Relaxed surfaces of Li3LaAs2 (P-3m1)

Miller indices refer to the conventional cell with roughly a = 4.4 Å, c = 7.0 Å. A slab's termination, or an adsorbate's site, needn't be the most stable one. Unless it was free, the lattice is the bulk crystal's, which may come from another functional.

A (0001) slab (8 As, 4 La and 12 Li atoms), relaxed in r2SCAN:
24
Lattice="4.3478 0 0 0 7.5306 0 0 0 29.7635" pbc="T T F"
Li 0 0.008 8.285
Li 0 2.707 8.74
Li 2.174 6.127 8.988
As 2.174 1.183 9.357
As 0 5.097 9.592
La 2.174 3.746 11.289
La 0 0.008 11.413
As 0 2.521 13.181
As 2.174 6.27 13.202
Li 2.174 1.255 13.923
Li 0 5.022 13.881
Li 2.174 3.799 14.829
Li 0 7.497 14.935
Li 0 2.51 15.84
Li 2.174 6.274 15.883
As 2.174 1.245 16.582
As 0 5.026 16.562
La 2.174 3.757 18.351
La 0 0.019 18.475
As 2.174 6.199 20.172
As 0 2.583 20.406
Li 0 5.169 20.776
Li 2.174 1.059 21.023
Li 2.174 3.757 21.479

A (0001) slab (4 As, 2 La and 6 Li atoms), relaxed in r2SCAN with the first 5 atoms held:
12
Lattice="4.3478 0 0 -2.1739 3.7653 0 0 0 28.7851" pbc="T T F"
As 0 2.51 13.192
Li 2.174 1.255 13.903
Li 0 0 14.882
Li 0 2.51 15.86
As 2.174 1.255 16.571
Li 0 0 8.156
Li 0 2.51 9.146
As 2.174 1.255 9.268
La 0 0 11.444
La 0 0 18.538
As 0 2.51 20.168
Li 2.174 1.255 21.02

A (01-11) slab (20 As, 10 La and 30 Li atoms), relaxed in r2SCAN:
60
Lattice="8.2929 0 0 2.2795 8.3915 0 0 0 32.2526" pbc="T T F"
Li 2.321 8.379 8.351
Li 2.013 1.879 8.536
Li 3.061 5.751 8.516
As 4.809 7.686 9.169
As 3.815 3.482 9.33
La 6.395 5.019 9.538
La 5.207 0.828 9.611
As 7.939 2.268 9.691
As 9.12 6.609 9.696
Li 1.402 4.124 10.249
Li 2.604 8.302 10.668
Li 2.265 1.737 11.15
Li 3.385 5.746 11.101
Li 4.278 3.35 11.836
Li 5.332 7.555 11.769
As 6.015 5.139 12.538
As 4.845 0.921 12.577
La 7.586 2.453 12.793
La 8.722 6.632 12.788
As 1.973 3.966 13.01
As 3.127 8.165 13.112
Li 2.585 1.561 13.829
Li 3.728 5.735 13.808
Li 4.576 3.25 14.507
Li 5.694 7.475 14.457
Li 5.4 0.775 15.103
Li 6.536 4.992 15.109
As 7.126 2.565 15.872
As 8.274 6.768 15.887
La 1.553 4.086 16.11
La 2.691 8.277 16.142
As 3.132 1.407 16.381
As 4.264 5.595 16.366
Li 4.858 3.196 17.15
Li 6.001 7.371 17.144
Li 5.682 0.722 17.746
Li 6.843 4.888 17.795
Li 7.673 2.411 18.424
Li 8.809 6.628 18.444
As 9.41 4.198 19.141
As 8.285 0.005 19.243
La 2.671 1.519 19.46
La 3.815 5.731 19.464
As 5.412 3.05 19.675
As 6.522 7.224 19.714
Li 5.98 0.622 20.417
Li 7.205 4.808 20.484
Li 7.992 2.235 21.103
Li 9.153 6.617 21.152
Li 1.64 4.061 21.585
Li 2.842 8.239 22.004
As 2.318 1.704 22.561
La 5.05 3.143 22.642
As 3.418 5.754 22.557
La 6.142 7.344 22.715
As 6.442 0.49 22.922
As 7.728 4.677 23.083
Li 8.245 2.093 23.717
Li 9.476 6.612 23.736
Li 1.923 3.984 23.901

A (01-12) slab (10 As, 5 La and 15 Li atoms), relaxed in r2SCAN:
30
Lattice="4.3478 0 0 0 10.3237 0 0 0 26.9118" pbc="T T F"
As 2.174 4.543 7.972
Li 0 5.744 8.149
La 0 2.454 8.351
Li 0 9.335 8.505
Li 2.174 7.445 8.618
As 2.174 0.269 8.756
As 0 7.374 10.289
Li 2.174 8.821 10.725
Li 0 0.053 10.89
La 2.174 5.134 10.899
Li 2.174 1.59 11.006
As 0 2.967 11.38
As 2.174 10.071 12.975
Li 0 1.162 13.314
Li 2.174 2.747 13.456
La 0 7.908 13.456
Li 0 4.332 13.598
As 2.174 5.745 13.937
As 0 2.526 15.532
Li 2.174 3.903 15.906
La 2.174 0.359 16.013
Li 0 5.44 16.022
Li 2.174 6.996 16.187
As 0 8.442 16.622
As 2.174 5.224 18.155
Li 2.174 8.372 18.293
Li 0 6.482 18.407
La 0 3.04 18.561
Li 0 10.073 18.763
As 2.174 0.95 18.939

A (01-13) slab (24 As, 12 La and 36 Li atoms), relaxed in r2SCAN:
72
Lattice="8.6956 0 0 -2.1739 13.3217 0 0 0 27.6159" pbc="T T F"
Li 0.143 11.613 7.98
Li 4.204 11.614 7.983
As 2.174 10.125 8.131
As 6.52 10.356 8.06
Li 6.521 13.062 8.224
La -0.021 8.314 8.836
La 4.368 8.315 8.835
Li -0.003 4.957 9.708
Li 4.35 4.953 9.687
As 2.174 6.194 9.671
As 6.521 6.211 9.694
As 2.107 0.251 9.88
As 6.588 0.253 9.894
Li 4.347 1.394 9.925
Li 2.169 3.18 10.105
Li 6.525 3.159 10.127
Li 0.001 1.465 10.28
La 2.174 11.466 10.742
La 6.521 11.408 10.861
Li 2.173 7.996 11.553
Li 6.523 7.982 11.643
As 0.01 9.402 11.716
As 4.338 9.401 11.716
As 4.35 3.333 11.8
Li 0.026 6.49 11.796
Li 4.323 6.5 11.775
As -0.003 3.381 11.874
Li 2.18 4.879 11.951
Li 6.515 4.897 11.958
La 2.186 1.278 12.844
La 6.512 1.282 12.863
Li 0.009 11.142 13.636
Li 4.339 11.146 13.638
Li 2.176 9.57 13.728
As 2.176 12.598 13.695
As 6.52 12.599 13.74
As 2.176 6.557 13.876
As 6.52 6.558 13.92
Li 6.52 9.586 13.888
Li -0.009 8.014 13.98
Li 4.356 8.01 13.978
La -0.012 4.557 14.772
La 4.358 4.553 14.753
Li 4.354 0.938 15.658
Li -0.006 0.956 15.665
As 2.177 2.454 15.742
As 6.519 2.502 15.815
Li -0.026 12.667 15.82
Li 4.373 12.656 15.841
As -0.01 9.755 15.9
As 4.358 9.755 15.9
Li 2.173 11.175 15.973
Li 6.523 11.16 16.063
La 2.174 7.749 16.755
La 6.522 7.691 16.874
Li 2.173 4.37 17.336
Li 0.005 2.655 17.511
Li 4.344 2.675 17.489
Li 6.523 4.441 17.691
As 0.067 5.584 17.736
As 4.282 5.582 17.722
Li 2.177 0.877 17.908
Li 6.519 0.882 17.929
As 2.174 12.946 17.922
As 6.522 12.963 17.945
La 0.021 10.843 18.78
La 4.328 10.841 18.781
Li 2.174 6.095 19.392
As 6.522 9.032 19.485
Li -0.143 7.544 19.636
Li 4.492 7.543 19.633
As 2.175 8.801 19.556
